Relaxed structures: P-4m2 InGaSb2(100) [zincblende (110)] on Cmcm La3TaO7(001)

3 cells of InGaSb2(100) on 2 of La3TaO7(001), with [011] along [010]; the film is strained by +2.2% and −3.4% in the plane and +0.8% along its normal. The learned potential PET-MAD placed the film on the substrate, for up to three pairs of terminations. DFT then relaxed up to 6 Å on each side of the interface, with the rest of the substrate held and the rest of the film rigid, and the same atoms of each slab alone.

The interface (15 Ga, 15 In, 30 La, 70 O, 30 Sb and 10 Ta atoms), relaxed in r2SCAN+rVV10:
170
Lattice="-4.2081 6.2433 0 -9.2628 -6.2433 0 0 0 56" pbc="T T F"
O -9.532 -3.408 7.582
O -9.265 1.31 7.572
O -2.53 1.31 7.572
O -7.004 2.835 7.582
La -13.352 -0.172 7.873
La -6.617 -0.172 7.873
O -6.568 -2.549 7.999
O -11.167 -1.118 8.006
O -4.432 -1.118 8.006
Ta -8.837 3.112 7.984
Ta -2.101 3.112 7.984
O -4.041 3.694 7.999
La -8.291 -3.019 9.596
La -10.086 0.312 9.595
La -3.351 0.312 9.595
La -5.764 3.225 9.596
O -8.174 -5.349 9.672
O -7.965 -0.669 9.666
O -1.229 -0.669 9.666
O -5.647 0.894 9.672
O -8.587 2.718 9.792
O -1.851 2.718 9.792
O -6.55 -2.727 11.437
O -11.006 -1.199 11.432
O -4.271 -1.199 11.432
O -4.023 3.517 11.437
La -6.71 -0.038 11.682
Ta -8.818 3.091 11.736
Ta -2.082 3.091 11.736
La -4.183 6.205 11.682
O -9.42 -3.518 11.934
O -9.203 1.169 11.94
O -2.468 1.169 11.94
O -6.893 2.725 11.934
La -7.574 -3.288 13.622
O -4.904 -2.717 13.622
O -7.83 -0.97 13.622
La -10.108 -0.456 13.622
La -3.373 -0.456 13.622
O -12.161 0.651 13.622
O -5.425 0.651 13.622
La -5.047 2.955 13.622
O -2.377 3.527 13.622
O -5.303 5.273 13.622
O -9.432 -3.503 15.293
O -9.212 1.186 15.293
O -2.477 1.186 15.293
O -6.905 2.741 15.293
Ta -4.631 -3.122 15.56
La -6.736 0 15.56
La 0 0 15.56
Ta -2.104 3.122 15.56
O -6.566 -2.741 15.826
O -10.994 -1.186 15.826
O -4.259 -1.185 15.826
O -4.039 3.503 15.826
O -8.168 -5.273 17.497
La -8.424 -2.955 17.497
O -8.046 -0.651 17.497
O -1.31 -0.651 17.497
La -10.098 0.456 17.497
La -3.362 0.456 17.497
O -5.641 0.97 17.497
O -8.567 2.717 17.497
O -1.831 2.717 17.497
La -5.897 3.288 17.497
O -6.566 -2.741 19.167
O -10.994 -1.186 19.167
O -4.259 -1.185 19.167
O -4.039 3.503 19.167
Ta -4.631 -3.122 19.434
La -6.736 0 19.434
La 0 0 19.434
Ta -2.104 3.122 19.434
O -9.432 -3.503 19.701
O -9.212 1.186 19.701
O -2.477 1.186 19.701
O -6.905 2.741 19.701
La -3.356 -0.494 21.34
La -7.525 -3.345 21.355
O -4.894 -2.659 21.358
O -7.793 -0.968 21.401
La -10.105 -0.517 21.362
O -12.159 0.615 21.375
O -5.424 0.635 21.366
La -5.02 2.932 21.36
O -2.438 3.576 21.351
O -5.289 5.251 21.395
O -9.472 -3.312 22.887
O -9.417 1.303 22.919
O -2.619 1.259 22.911
O -6.92 2.815 23.027
Ta -4.665 -3.088 23.35
La -6.681 -0.15 23.28
Ta -2.121 3.143 23.319
La -4.109 6.086 23.383
O -6.595 -2.644 23.57
O -11.089 -1.15 23.609
O -4.322 -1.104 23.645
O -4.092 3.471 23.675
O -8.223 -0.733 24.87
O -7.987 -5.134 25.028
O -10.981 -3.679 25.11
La -8.603 -2.991 25.072
O -1.482 -0.72 25.129
La -9.995 0.605 25.102
La -3.243 0.643 25.073
O -8.559 2.597 25.152
La -6.115 3.302 25.186
O -5.424 1.178 25.935
Sb -12.378 -1.505 27.76
In -5.702 0.341 27.839
Sb -7.937 -1.362 28.002
Sb -3.473 -1.422 27.963
In -1.116 0.028 28.378
In -10.24 0.007 28.711
Sb -5.521 2.077 30.103
Sb -10.277 -4.098 30.214
Ga -3.274 3.572 30.173
Ga -8.045 -2.578 30.334
Sb -10.018 2.222 30.318
Ga -7.679 3.614 30.293
In -5.66 0.498 32.426
Sb -12.446 -1.267 32.461
Sb -3.452 -1.205 32.523
In -10.201 0.441 32.506
In -1.17 0.458 32.469
Sb -7.937 -1.176 32.559
Sb -10.304 -4.128 34.731
Ga -8.03 -2.675 34.731
Sb -10.022 2.116 34.731
Sb -5.532 2.116 34.731
Ga -7.748 3.568 34.731
Ga -3.258 3.568 34.731
Sb -12.436 -1.223 36.972
Sb -7.946 -1.223 36.972
Sb -3.455 -1.223 36.972
In -10.165 0.448 36.971
In -5.675 0.448 36.971
In -1.185 0.448 36.971
Sb -10.304 -4.128 39.212
Ga -8.03 -2.675 39.212
Sb -10.022 2.116 39.212
Sb -5.532 2.116 39.212
Ga -7.748 3.568 39.212
Ga -3.258 3.568 39.212
Sb -12.436 -1.223 41.453
Sb -7.946 -1.223 41.453
Sb -3.455 -1.223 41.453
In -10.165 0.448 41.452
In -5.675 0.448 41.452
In -1.185 0.448 41.452
Sb -10.304 -4.128 43.693
Ga -8.03 -2.675 43.694
Sb -10.022 2.116 43.693
Sb -5.532 2.116 43.693
Ga -7.748 3.568 43.694
Ga -3.258 3.568 43.694
Sb -12.438 -1.172 45.877
Sb -7.947 -1.172 45.877
Sb -3.457 -1.172 45.877
In -10.164 0.529 46.041
In -5.673 0.529 46.041
In -1.183 0.529 46.041
Ga -8.032 -3.117 47.644
Ga -7.749 3.127 47.644
Ga -3.259 3.127 47.644
Sb -10.289 -4.291 48.505
Sb -10.007 1.952 48.505
Sb -5.517 1.952 48.505

The strained slab of P-4m2 InGaSb2(100) [zincblende (110)] alone (15 Ga, 15 In and 30 Sb atoms), relaxed in r2SCAN+rVV10:
60
Lattice="-4.2081 6.2433 0 -9.2628 -6.2433 0 0 0 34.56" pbc="T T F"
Sb -5.03 -0.508 6.928
Sb -10.924 1.573 6.927
Sb -3.346 3.655 6.927
In -10.39 -1.055 7.64
In -2.811 1.027 7.64
In -8.705 3.107 7.641
Ga -7.811 -4.326 9.332
Ga -6.126 -0.164 9.332
Ga -4.441 3.998 9.331
Sb -8.343 -1.717 9.391
Sb -0.764 0.363 9.391
Sb -6.657 2.445 9.391
In -9.979 -1.233 11.629
Sb -4.812 -0.622 11.618
In -2.401 0.848 11.629
Sb -10.705 1.459 11.618
In -8.294 2.929 11.629
Sb -3.127 3.54 11.618
Ga -7.857 -4.313 13.864
Sb -8.372 -1.714 13.864
Ga -6.172 -0.151 13.864
Sb -0.794 0.367 13.864
Sb -6.687 2.448 13.864
Ga -4.488 4.011 13.864
In -9.971 -1.221 16.104
Sb -4.794 -0.618 16.105
In -2.394 0.86 16.104
Sb -10.687 1.463 16.105
In -8.287 2.941 16.104
Sb -3.109 3.545 16.105
Ga -7.857 -4.313 18.346
Sb -8.372 -1.714 18.345
Ga -6.172 -0.151 18.346
Sb -0.794 0.367 18.345
Sb -6.687 2.448 18.345
Ga -4.488 4.011 18.346
In -9.971 -1.221 20.585
Sb -4.794 -0.618 20.586
In -2.394 0.86 20.585
Sb -10.687 1.463 20.586
In -8.287 2.941 20.585
Sb -3.109 3.545 20.586
Ga -7.857 -4.313 22.827
Sb -8.372 -1.714 22.826
Ga -6.172 -0.151 22.827
Sb -0.794 0.367 22.826
Sb -6.687 2.448 22.826
Ga -4.488 4.011 22.827
Sb -4.747 -0.638 25.01
Sb -10.64 1.443 25.01
Sb -3.063 3.524 25.01
In -9.896 -1.249 25.174
In -2.318 0.832 25.174
In -8.211 2.913 25.174
Ga -8.267 -4.149 26.777
Ga -6.582 0.014 26.777
Ga -4.897 4.176 26.777
Sb -8.518 -1.638 27.638
Sb -0.94 0.443 27.638
Sb -6.833 2.524 27.638

The interface (15 Ga, 15 In, 30 La, 70 O, 30 Sb and 10 Ta atoms), relaxed in r2SCAN+rVV10:
170
Lattice="-4.2081 6.2433 0 -9.2628 -6.2433 0 0 0 53.76" pbc="T T F"
O -8.528 2.657 6.646
O -1.793 2.657 6.646
O -7.96 -5.176 6.677
La -8.605 -3.038 6.729
O -8.208 -0.805 6.68
O -1.473 -0.805 6.68
La -9.952 0.588 6.72
La -3.217 0.588 6.72
O -5.433 1.067 6.677
La -6.077 3.206 6.729
O -6.591 -2.692 8.211
O -11.026 -1.144 8.209
O -4.291 -1.144 8.209
O -4.063 3.551 8.211
La -13.363 -0.158 8.414
La -6.628 -0.158 8.414
Ta -4.654 -3.089 8.478
Ta -2.127 3.154 8.478
O -9.451 -3.385 8.849
O -9.322 1.249 8.845
O -2.587 1.249 8.845
O -6.924 2.858 8.849
O -7.805 -0.982 10.415
O -12.157 0.623 10.42
O -5.421 0.623 10.42
O -5.278 5.261 10.415
La -7.554 -3.319 10.461
O -4.929 -2.681 10.451
La -10.088 -0.487 10.462
La -3.353 -0.487 10.462
La -5.027 2.925 10.461
O -2.401 3.562 10.451
O -9.432 -3.503 12.099
O -9.212 1.186 12.099
O -2.477 1.186 12.099
O -6.905 2.741 12.099
Ta -4.631 -3.122 12.366
La -6.736 0 12.366
La 0 0 12.366
Ta -2.104 3.122 12.366
O -6.566 -2.741 12.633
O -10.994 -1.186 12.633
O -4.259 -1.185 12.633
O -4.039 3.503 12.633
O -8.168 -5.273 14.303
La -8.424 -2.955 14.303
O -8.046 -0.651 14.303
O -1.31 -0.651 14.303
La -10.098 0.456 14.303
La -3.362 0.456 14.303
O -5.641 0.97 14.303
O -8.567 2.717 14.303
O -1.831 2.717 14.303
La -5.897 3.288 14.303
O -6.566 -2.741 15.973
O -10.994 -1.186 15.973
O -4.259 -1.185 15.973
O -4.039 3.503 15.973
Ta -4.631 -3.122 16.24
La -6.736 0 16.24
La 0 0 16.24
Ta -2.104 3.122 16.24
O -9.432 -3.503 16.507
O -9.212 1.186 16.507
O -2.477 1.186 16.507
O -6.905 2.741 16.507
La -7.574 -3.288 18.177
O -4.904 -2.717 18.177
O -7.83 -0.97 18.177
La -10.108 -0.456 18.177
La -3.373 -0.456 18.177
O -12.161 0.651 18.177
O -5.425 0.651 18.177
La -5.047 2.955 18.177
O -2.377 3.527 18.177
O -5.303 5.273 18.177
O -9.432 -3.478 19.815
O -9.207 1.198 19.762
O -2.47 1.153 19.923
O -6.868 2.757 19.895
La -6.707 0.018 20.143
La -0.05 0.022 20.134
Ta -8.809 3.137 20.085
Ta -2.116 3.091 20.1
O -6.541 -2.771 20.409
O -11.049 -1.202 20.361
O -4.295 -1.177 20.382
O -4.042 3.488 20.39
La -10.175 0.441 21.907
O -10.949 -3.54 22.021
O -8.119 -0.622 22.009
O -8.54 2.567 21.981
O -8.196 -5.191 22.078
La -8.39 -2.904 22.053
O -1.15 -0.589 22.189
La -5.827 3.338 22.164
La -3.38 0.438 22.293
O -5.786 0.885 22.256
O -3.566 -1.635 23.327
O -3.921 2.715 23.364
O -6.415 -2.297 23.723
O -11.38 -1.215 23.656
Ta -4.712 -3.095 23.779
Ta -11.373 -3.07 23.859
O -9.349 1.211 23.931
La -9.187 -5.928 24.03
La -7.125 0.163 23.987
O -9.487 -3.406 24.159
O -2.13 1.082 24.502
O -7.419 2.507 24.944
Sb -10.852 1.584 26.499
Sb -4.975 -0.657 26.565
In -2.777 1.039 26.562
Sb -3.4 3.801 26.61
In -8.319 2.9 26.88
In -10.313 -1.039 27.143
Sb -0.911 0.476 28.711
Ga -7.831 -4.399 28.844
Sb -8.304 -1.77 28.9
Ga -6.082 -0.219 28.909
Sb -6.628 2.389 28.974
Ga -4.577 4.128 28.974
In -9.972 -1.22 31.107
In -2.395 0.886 31.071
Sb -10.743 1.454 31.133
In -8.332 2.91 31.136
Sb -3.136 3.581 31.138
Sb -4.777 -0.634 31.169
Ga -7.883 -4.306 33.365
Sb -8.397 -1.707 33.365
Ga -6.198 -0.143 33.365
Sb -0.819 0.375 33.365
Sb -6.713 2.456 33.365
Ga -4.513 4.019 33.365
In -9.997 -1.214 35.605
Sb -4.82 -0.61 35.606
In -2.419 0.868 35.605
Sb -10.713 1.471 35.606
In -8.312 2.949 35.605
Sb -3.135 3.552 35.606
Ga -7.883 -4.306 37.847
Sb -8.397 -1.707 37.846
Ga -6.198 -0.143 37.847
Sb -0.819 0.375 37.846
Sb -6.713 2.456 37.846
Ga -4.513 4.019 37.847
In -9.997 -1.214 40.087
Sb -4.82 -0.61 40.087
In -2.419 0.868 40.087
Sb -10.713 1.471 40.087
In -8.312 2.949 40.087
Sb -3.135 3.552 40.087
Ga -7.883 -4.306 42.328
Sb -8.397 -1.707 42.327
Ga -6.198 -0.143 42.328
Sb -0.819 0.375 42.327
Sb -6.713 2.456 42.327
Ga -4.513 4.019 42.328
Sb -4.773 -0.631 44.511
Sb -10.666 1.45 44.511
Sb -3.088 3.532 44.511
In -9.921 -1.242 44.675
In -2.344 0.839 44.675
In -8.236 2.92 44.675
Ga -8.293 -4.141 46.278
Ga -6.608 0.021 46.278
Ga -4.923 4.183 46.278
Sb -8.543 -1.631 47.139
Sb -0.965 0.45 47.139
Sb -6.858 2.531 47.139

The interface (15 Ga, 15 In, 30 La, 70 O, 30 Sb and 10 Ta atoms), relaxed in r2SCAN+rVV10:
170
Lattice="-4.2081 6.2433 0 -9.2628 -6.2433 0 0 0 53.76" pbc="T T F"
O -7.96 -5.176 6.7
O -8.208 -0.805 6.703
O -1.473 -0.805 6.703
La -9.952 0.588 6.743
La -3.217 0.588 6.743
O -5.433 1.067 6.7
O -8.528 2.657 6.669
O -1.793 2.657 6.669
La -8.605 -3.038 6.752
La -6.077 3.206 6.752
O -6.591 -2.692 8.235
O -11.026 -1.144 8.232
O -4.291 -1.144 8.232
O -4.063 3.551 8.235
La -13.363 -0.158 8.437
La -6.628 -0.158 8.437
Ta -4.654 -3.089 8.501
Ta -2.127 3.154 8.501
O -9.451 -3.385 8.872
O -9.322 1.249 8.867
O -2.587 1.249 8.867
O -6.924 2.858 8.872
O -7.805 -0.982 10.438
O -12.157 0.623 10.443
O -5.421 0.623 10.443
O -5.278 5.261 10.438
La -7.554 -3.319 10.484
O -4.929 -2.681 10.475
La -10.088 -0.487 10.485
La -3.353 -0.487 10.485
La -5.027 2.925 10.484
O -2.401 3.562 10.475
O -9.432 -3.503 12.122
O -9.212 1.186 12.122
O -2.477 1.186 12.122
O -6.905 2.741 12.122
Ta -4.631 -3.122 12.389
La -6.736 0 12.389
La 0 0 12.389
Ta -2.104 3.122 12.389
O -6.566 -2.741 12.655
O -10.994 -1.186 12.655
O -4.259 -1.185 12.655
O -4.039 3.503 12.655
O -8.168 -5.273 14.326
La -8.424 -2.955 14.326
O -8.046 -0.651 14.326
O -1.31 -0.651 14.326
La -10.098 0.456 14.326
La -3.362 0.456 14.326
O -5.641 0.97 14.326
O -8.567 2.717 14.326
O -1.831 2.717 14.326
La -5.897 3.288 14.326
O -6.566 -2.741 15.996
O -10.994 -1.186 15.996
O -4.259 -1.185 15.996
O -4.039 3.503 15.996
Ta -4.631 -3.122 16.263
La -6.736 0 16.263
La 0 0 16.263
Ta -2.104 3.122 16.263
O -9.432 -3.503 16.53
O -9.212 1.186 16.53
O -2.477 1.186 16.53
O -6.905 2.741 16.53
La -7.574 -3.288 18.2
O -4.904 -2.717 18.2
O -7.83 -0.97 18.2
La -10.108 -0.456 18.2
La -3.373 -0.456 18.2
O -12.161 0.651 18.2
O -5.425 0.651 18.2
La -5.047 2.955 18.2
O -2.377 3.527 18.2
O -5.303 5.273 18.2
O -2.522 1.216 19.793
O -6.892 2.768 19.845
O -9.413 -3.464 19.933
O -9.175 1.146 19.935
Ta -11.336 -3.11 20.095
Ta -8.841 3.096 20.123
La -13.427 -0.018 20.153
La -6.772 -0.003 20.165
O -6.55 -2.772 20.428
O -11.028 -1.163 20.391
O -4.303 -1.201 20.398
O -4.022 3.542 20.405
O -1.375 -0.629 22.029
La -3.42 0.422 21.983
O -1.893 2.567 21.999
O -5.653 1.031 22.1
O -8.409 2.682 22.052
La -5.81 3.33 22.079
O -8.283 -5.361 22.189
La -10.139 0.443 22.224
La -8.382 -2.94 22.314
O -7.891 -0.587 22.27
O -10.399 -1.539 23.336
O -6.405 -3.59 23.426
O -4.641 -1.219 23.688
Ta -2.119 3.125 23.801
O -3.873 3.871 23.802
Ta -4.613 -3.072 23.88
La -0.332 0.168 23.989
La -6.676 0.308 24.045
O -2.559 1.19 24.057
O -6.941 2.799 24.16
O -9.614 -3.764 24.463
O -8.839 1.165 24.811
Sb -4.123 1.583 26.425
Sb -11.605 -0.537 26.47
Ga -9.546 1.209 26.539
Sb -5.89 -2.354 26.605
Ga -11.329 -3.074 27.16
Ga -3.828 -0.856 27.329
Sb -8.068 0.667 28.818
In -13.051 -0.132 28.861
In -5.548 1.938 28.854
Sb -9.629 -3.686 29.048
In -7.356 -2.018 28.973
Sb -6.209 4.66 29.06
Ga -11.064 -3.136 31.237
Sb -5.679 -2.57 31.165
Ga -3.455 -1.03 31.229
Sb -11.53 -0.521 31.184
Ga -9.331 1.067 31.153
Sb -4.002 1.561 31.175
Sb -9.656 -3.595 33.434
In -7.255 -2.117 33.434
In -13.149 -0.036 33.434
Sb -7.971 0.567 33.434
In -5.571 2.045 33.434
Sb -6.286 4.73 33.434
Ga -11.034 -3.128 35.675
Sb -5.656 -2.61 35.674
Ga -3.457 -1.047 35.675
Sb -11.549 -0.529 35.674
Ga -9.35 1.034 35.675
Sb -3.971 1.552 35.674
Sb -9.656 -3.595 37.915
In -7.255 -2.117 37.915
In -13.149 -0.036 37.915
Sb -7.971 0.567 37.915
In -5.571 2.045 37.915
Sb -6.286 4.73 37.915
Ga -11.034 -3.128 40.156
Sb -5.656 -2.61 40.155
Ga -3.457 -1.047 40.156
Sb -11.549 -0.529 40.155
Ga -9.35 1.034 40.156
Sb -3.971 1.552 40.155
Sb -9.656 -3.595 42.397
In -7.255 -2.117 42.396
In -13.149 -0.036 42.396
Sb -7.971 0.567 42.397
In -5.571 2.045 42.396
Sb -6.286 4.73 42.397
Sb -5.609 -2.604 44.626
Sb -11.502 -0.523 44.626
Sb -3.924 1.558 44.626
Ga -10.977 -3.123 44.69
Ga -3.399 -1.042 44.69
Ga -9.292 1.039 44.69
In -7.677 -1.957 46.361
In -0.099 0.124 46.361
In -5.992 2.205 46.361
Sb -9.874 -3.495 47.098
Sb -2.296 -1.414 47.098
Sb -8.189 0.667 47.098

The strained slab of P-4m2 InGaSb2(100) [zincblende (110)] alone (15 Ga, 15 In and 30 Sb atoms), relaxed in r2SCAN+rVV10:
60
Lattice="-4.2081 6.2433 0 -9.2628 -6.2433 0 0 0 34.56" pbc="T T F"
Sb -5.805 -2.514 6.913
Sb -11.698 -0.431 6.913
Sb -4.117 1.648 6.916
Ga -11.453 -2.934 7.785
Ga -3.876 -0.855 7.786
Ga -9.769 1.228 7.785
In -7.215 -2.122 9.353
In -13.107 -0.041 9.353
In -5.53 2.04 9.354
Sb -9.628 -3.591 9.576
Sb -7.944 0.572 9.576
Sb -6.258 4.734 9.576
Sb -5.68 -2.584 11.693
Sb -11.573 -0.503 11.693
Sb -3.995 1.578 11.693
Ga -11.046 -3.108 11.783
Ga -3.469 -1.027 11.783
Ga -9.362 1.054 11.783
Sb -9.648 -3.589 13.982
In -7.247 -2.111 13.981
In -13.14 -0.03 13.981
Sb -7.963 0.574 13.982
In -5.562 2.051 13.981
Sb -6.278 4.736 13.982
Ga -11.026 -3.122 16.223
Sb -5.648 -2.604 16.222
Ga -3.448 -1.041 16.223
Sb -11.541 -0.523 16.222
Ga -9.341 1.04 16.223
Sb -3.963 1.558 16.222
Sb -9.648 -3.589 18.463
In -7.247 -2.111 18.462
In -13.14 -0.03 18.462
Sb -7.963 0.574 18.463
In -5.562 2.051 18.462
Sb -6.278 4.736 18.463
Ga -11.026 -3.122 20.704
Sb -5.648 -2.604 20.703
Ga -3.448 -1.041 20.704
Sb -11.541 -0.523 20.703
Ga -9.341 1.04 20.704
Sb -3.963 1.558 20.703
Sb -9.648 -3.589 22.944
In -7.247 -2.111 22.944
In -13.14 -0.03 22.944
Sb -7.963 0.574 22.944
In -5.562 2.051 22.944
Sb -6.278 4.736 22.944
Ga -10.968 -3.117 25.238
Sb -5.601 -2.598 25.173
Ga -3.391 -1.036 25.238
Sb -11.494 -0.517 25.173
Ga -9.284 1.045 25.238
Sb -3.916 1.565 25.173
In -7.668 -1.951 26.908
In -0.091 0.13 26.908
In -5.984 2.211 26.908
Sb -9.866 -3.489 27.646
Sb -2.288 -1.408 27.646
Sb -8.181 0.673 27.646
